Relaxed structures: Pbcn W2C(010) on R-3m Ba2PCl(0001)

3 cells of W2C(010) on 4 of Ba2PCl(0001), with [100] along [2-1-10]; the film is strained by +3.2% and −1.3% in the plane and −0.7% along its normal. The learned potential PET-MAD placed the film on the substrate, for up to three pairs of terminations. DFT then relaxed up to 6 Å on each side of the interface, with the rest of the substrate held and the rest of the film rigid, and the same atoms of each slab alone.

The interface (24 Ba, 24 C, 12 Cl, 12 P and 48 W atoms), relaxed in r2SCAN+rVV10:
120
Lattice="2.3223 4.0223 0 -13.9337 8.0446 0 0 0 48" pbc="T T F"
Cl 0.068 5.323 7.005
Cl -6.899 9.345 7.005
Ba -2.21 3.953 8.721
Ba -9.177 7.975 8.721
Ba 2.219 4.08 8.872
Ba -4.748 8.102 8.872
P -2.334 6.705 10.435
P -9.3 10.728 10.435
P 0.005 2.676 10.551
P -6.962 6.698 10.551
Ba -4.603 5.333 12.15
Ba -11.569 9.355 12.15
Ba -0.044 5.386 12.179
Ba -7.011 9.408 12.179
Cl 0 0 14.249
Cl -6.967 4.022 14.249
Cl -2.322 4.022 14.249
Cl -9.289 8.045 14.249
Ba -4.645 2.681 16.285
Ba 0 2.682 16.285
Ba -11.611 6.704 16.285
Ba -6.967 6.704 16.285
P -2.322 1.341 17.97
P -9.289 5.363 17.97
P -4.645 5.363 17.97
P -11.611 9.385 17.97
Ba 0 0 19.655
Ba -6.967 4.022 19.655
Ba -2.322 4.022 19.655
Ba -9.289 8.045 19.655
Cl -4.645 2.681 21.691
Cl 0 2.682 21.691
Cl -11.611 6.704 21.691
Cl -6.967 6.704 21.691
Ba -6.955 9.368 23.594
Ba -2.272 1.342 23.807
Ba -4.598 5.327 23.751
Ba -11.659 9.441 23.781
P -9.287 8.034 25.247
P -2.261 4.005 25.437
P -4.678 8.047 25.366
P -13.901 8.068 25.566
Ba -7.062 6.694 27.001
Ba -9.142 10.618 27.013
Ba -4.625 2.687 27.169
Ba 0.046 2.783 27.325
Cl -4.816 5.418 28.471
Cl -11.378 9.237 28.649
C -0.667 0.549 30.25
C -10.068 5.866 30.23
C -5.333 3.11 30.381
W -6.087 5.044 30.577
W -10.83 7.735 30.601
W -6.931 8.055 30.637
W -11.498 10.741 30.612
W -1.513 2.381 30.656
W -2.228 5.268 30.66
W 0.233 3.89 31.808
C -7.674 4.558 31.806
W -8.598 6.51 31.794
C -3.032 1.808 31.866
W -3.945 3.767 31.879
W -4.467 6.61 31.86
C -12.32 7.222 31.867
W -13.233 9.17 31.869
W -9.093 9.285 31.851
C 0.45 2.527 33.41
W -6.376 5.047 33.442
C -4.195 5.197 33.417
C -8.835 7.874 33.396
W -6.648 8.044 33.439
W -1.732 2.35 33.456
W -2.02 5.357 33.474
W -11.01 7.725 33.462
W -11.305 10.725 33.466
W -4.014 3.715 34.909
C -1.866 3.852 34.908
W 0.274 3.994 34.907
W -8.659 6.404 34.901
C -6.525 6.542 34.899
W -4.381 6.685 34.901
W -13.297 9.087 34.912
C -11.155 9.223 34.91
W -9.017 9.36 34.905
C -0.711 0.507 36.448
C -5.355 3.188 36.448
C -10 5.87 36.448
W -1.647 2.432 36.46
W -6.291 5.114 36.46
W -2.094 5.285 36.458
W -10.936 7.795 36.46
W -6.739 7.967 36.458
W -11.383 10.649 36.458
C -3.032 1.846 37.925
W -3.983 3.785 37.91
W 0.24 3.93 37.906
C -7.676 4.528 37.925
W -8.628 6.466 37.91
W -4.405 6.612 37.906
C -12.321 7.209 37.925
W -13.272 9.148 37.91
W -9.05 9.293 37.906
W -1.696 2.296 39.513
C 0.452 2.518 39.487
W -6.341 4.977 39.513
C -4.192 5.2 39.487
W -2.043 5.415 39.51
W -10.985 7.659 39.513
C -8.837 7.881 39.487
W -6.688 8.097 39.51
W -11.332 10.778 39.51
W -3.866 3.605 40.712
W 0.129 4.106 40.717
W -8.511 6.286 40.712
W -4.516 6.788 40.717
W -13.155 8.968 40.712
W -9.161 9.469 40.717
C -1.871 3.859 41.034
C -6.515 6.541 41.034
C -11.16 9.222 41.034

The strained slab of Pbcn W2C(010) alone (24 C and 48 W atoms), relaxed in r2SCAN+rVV10:
72
Lattice="2.3223 4.0223 0 -13.9337 8.0446 0 0 0 24" pbc="T T F"
C -0.694 0.504 6.647
C -5.339 3.186 6.647
C -9.983 5.867 6.647
W -1.468 2.377 6.962
W -6.113 5.059 6.962
W -2.244 5.334 6.962
W -10.757 7.741 6.962
W -6.888 8.015 6.962
W -11.533 10.697 6.962
C -3.017 1.844 8.146
C -7.662 4.526 8.146
C -12.306 7.207 8.146
W -3.918 3.81 8.151
W 0.207 3.901 8.15
W -8.563 6.492 8.151
W -4.438 6.582 8.15
W -13.207 9.174 8.151
W -9.082 9.264 8.15
C 0.466 2.515 9.725
C -4.178 5.196 9.725
C -8.823 7.878 9.725
W -1.727 2.358 9.767
W -6.371 5.04 9.767
W -1.985 5.353 9.767
W -11.016 7.721 9.767
W -6.63 8.035 9.767
W -11.274 10.716 9.767
W -3.999 3.72 11.223
C -1.856 3.855 11.222
W 0.287 3.991 11.222
W -8.643 6.402 11.222
C -6.501 6.537 11.222
W -4.358 6.673 11.222
W -13.288 9.083 11.222
C -11.145 9.219 11.222
W -9.002 9.354 11.222
C -0.695 0.504 12.764
W -1.631 2.43 12.775
C -5.34 3.186 12.764
W -6.276 5.111 12.775
W -2.079 5.283 12.773
C -9.984 5.867 12.764
W -10.92 7.793 12.775
W -6.723 7.964 12.773
W -11.368 10.646 12.773
C -3.016 1.843 14.24
W -3.968 3.782 14.225
W 0.255 3.927 14.221
C -7.661 4.525 14.24
W -8.613 6.464 14.225
W -4.39 6.609 14.221
C -12.306 7.207 14.24
W -13.257 9.145 14.225
W -9.034 9.29 14.221
W -1.681 2.293 15.828
C 0.467 2.515 15.802
W -6.325 4.975 15.828
C -4.177 5.197 15.802
W -2.028 5.412 15.825
W -10.97 7.656 15.828
C -8.822 7.878 15.802
W -6.673 8.094 15.825
W -11.317 10.775 15.825
W -3.851 3.602 17.027
W 0.144 4.104 17.032
W -8.495 6.284 17.027
W -4.501 6.785 17.032
W -13.14 8.965 17.027
W -9.145 9.467 17.032
C -1.855 3.857 17.349
C -6.5 6.538 17.349
C -11.144 9.22 17.349

The interface (24 Ba, 24 C, 12 Cl, 12 P and 48 W atoms), relaxed in r2SCAN+rVV10:
120
Lattice="2.3223 4.0223 0 -13.9337 8.0446 0 0 0 48" pbc="T T F"
Cl 0.068 5.323 6.966
Cl -6.899 9.345 6.966
Ba -2.21 3.953 8.683
Ba -9.177 7.975 8.683
Ba 2.219 4.08 8.834
Ba -4.748 8.102 8.834
P -2.334 6.705 10.396
P -9.3 10.728 10.396
P 0.005 2.676 10.512
P -6.962 6.698 10.512
Ba -4.603 5.333 12.111
Ba -0.044 5.386 12.14
Ba -11.569 9.355 12.111
Ba -7.011 9.408 12.14
Cl 0 0 14.21
Cl -6.967 4.022 14.21
Cl -2.322 4.022 14.21
Cl -9.289 8.045 14.21
Ba -4.645 2.681 16.247
Ba 0 2.682 16.247
Ba -11.611 6.704 16.247
Ba -6.967 6.704 16.247
P -2.322 1.341 17.932
P -9.289 5.363 17.932
P -4.645 5.363 17.932
P -11.611 9.385 17.932
Ba 0 0 19.616
Ba -6.967 4.022 19.616
Ba -2.322 4.022 19.616
Ba -9.289 8.045 19.616
Cl -4.645 2.681 21.653
Cl 0 2.682 21.653
Cl -11.611 6.704 21.653
Cl -6.967 6.704 21.653
Ba -9.258 5.359 23.572
Ba -11.711 9.38 23.747
Ba -0.009 5.308 23.809
Ba -4.599 5.369 23.761
P -9.286 8.045 25.205
P -2.296 3.962 25.447
P -6.994 4.093 25.369
P 2.283 3.955 25.545
Ba -11.469 6.629 26.945
Ba -7.007 6.882 27.054
Ba -2.347 6.685 27.171
Ba -0.121 2.493 27.373
Cl -4.801 5.496 28.497
Cl -11.345 9.21 28.633
C 1.689 4.165 30.212
C -7.656 9.616 30.159
C -2.93 6.945 30.346
W -3.251 2.816 30.539
W -0.325 4.314 30.525
W -7.976 5.441 30.51
W -4.989 6.93 30.483
W -12.571 8.18 30.534
W -9.633 9.642 30.5
C -6.456 6.202 31.821
W -0.872 1.629 31.893
C -1.779 3.554 31.87
W -2.707 5.457 31.946
W -10.171 7.007 31.93
W -7.362 8.123 31.868
C -11.098 8.913 31.867
W -5.542 4.302 31.971
W -12.04 10.812 31.973
C 0.504 2.183 33.412
W -3.184 2.966 33.396
W -0.406 4.11 33.399
C -4.12 4.885 33.409
W -7.84 5.652 33.382
W -5.066 6.789 33.394
C -8.76 7.572 33.379
W -12.478 8.321 33.399
W -9.714 9.476 33.384
W -0.845 1.67 34.926
W -5.493 4.356 34.93
W -2.766 5.407 34.936
C -0.644 5.549 34.947
W -10.126 7.032 34.915
W -7.41 8.097 34.911
C -5.293 8.233 34.937
W -12.056 10.767 34.93
C -9.927 10.908 34.942
W -3.157 3.021 36.422
W -0.447 4.057 36.424
C 1.68 4.211 36.405
W -7.802 5.702 36.422
W -5.092 6.739 36.424
C -2.965 6.892 36.405
W -12.447 8.384 36.422
W -9.737 9.421 36.424
C -7.609 9.574 36.405
W -0.865 1.624 37.933
C -1.805 3.54 37.932
W -5.51 4.306 37.933
W -2.746 5.455 37.933
C -6.45 6.222 37.932
W -10.154 6.987 37.933
W -7.39 8.136 37.933
C -11.094 8.903 37.932
W -12.035 10.818 37.933
W -3.186 2.994 39.444
W -0.423 4.081 39.446
W -7.83 5.675 39.444
W -5.068 6.763 39.446
W -12.475 8.357 39.444
W -9.713 9.444 39.446
C 0.517 2.197 39.456
C -4.128 4.878 39.456
C -8.772 7.56 39.456
W -0.978 1.49 40.78
W -5.623 4.172 40.78
W -2.63 5.595 40.776
W -10.267 6.853 40.78
W -7.274 8.277 40.776
W -11.919 10.959 40.776
C -0.644 5.55 41.051
C -5.289 8.231 41.051
C -9.933 10.913 41.051

The strained slab of Pbcn W2C(010) alone (24 C and 48 W atoms), relaxed in r2SCAN+rVV10:
72
Lattice="2.3223 4.0223 0 -13.9337 8.0446 0 0 0 24" pbc="T T F"
C 1.68 4.209 6.589
C -2.965 6.89 6.589
C -7.609 9.572 6.589
W -3.291 2.771 6.84
W -0.316 4.305 6.84
W -7.936 5.452 6.84
W -4.961 6.987 6.84
W -12.581 8.134 6.84
W -9.605 9.668 6.84
C -1.804 3.538 8.159
C -6.448 6.22 8.159
C -11.093 8.901 8.159
W -0.909 1.627 8.26
W -5.554 4.309 8.26
W -2.698 5.449 8.26
W -10.198 6.99 8.26
W -7.343 8.131 8.26
W -11.987 10.812 8.26
C 0.519 2.197 9.713
W -3.188 2.968 9.718
W -0.419 4.108 9.718
C -4.126 4.879 9.713
W -7.833 5.65 9.718
W -5.064 6.789 9.718
C -8.77 7.56 9.713
W -12.477 8.332 9.718
W -9.708 9.471 9.718
W -0.84 1.67 11.248
W -5.485 4.352 11.248
W -2.768 5.407 11.248
W -10.13 7.034 11.248
W -7.412 8.088 11.248
W -12.057 10.77 11.248
C -0.643 5.549 11.267
C -5.287 8.23 11.267
C -9.932 10.912 11.267
W -3.158 3.02 12.745
W -0.448 4.056 12.747
C 1.679 4.21 12.728
W -7.803 5.701 12.745
W -5.093 6.738 12.747
C -2.965 6.891 12.728
W -12.447 8.383 12.745
W -9.737 9.419 12.747
C -7.61 9.573 12.728
W -0.866 1.623 14.256
C -1.806 3.539 14.256
W -5.511 4.304 14.256
W -2.747 5.453 14.256
C -6.451 6.221 14.256
W -10.155 6.986 14.256
W -7.391 8.135 14.256
C -11.095 8.902 14.256
W -12.036 10.817 14.256
C 0.516 2.196 15.78
W -3.187 2.993 15.767
W -0.424 4.08 15.77
C -4.128 4.877 15.78
W -7.831 5.674 15.767
W -5.069 6.762 15.77
C -8.773 7.559 15.78
W -12.476 8.356 15.767
W -9.714 9.443 15.77
W -0.979 1.489 17.103
W -5.623 4.171 17.103
W -2.631 5.594 17.099
W -10.268 6.852 17.103
W -7.275 8.276 17.099
W -11.92 10.957 17.099
C -0.645 5.549 17.374
C -5.29 8.23 17.374
C -9.934 10.912 17.374
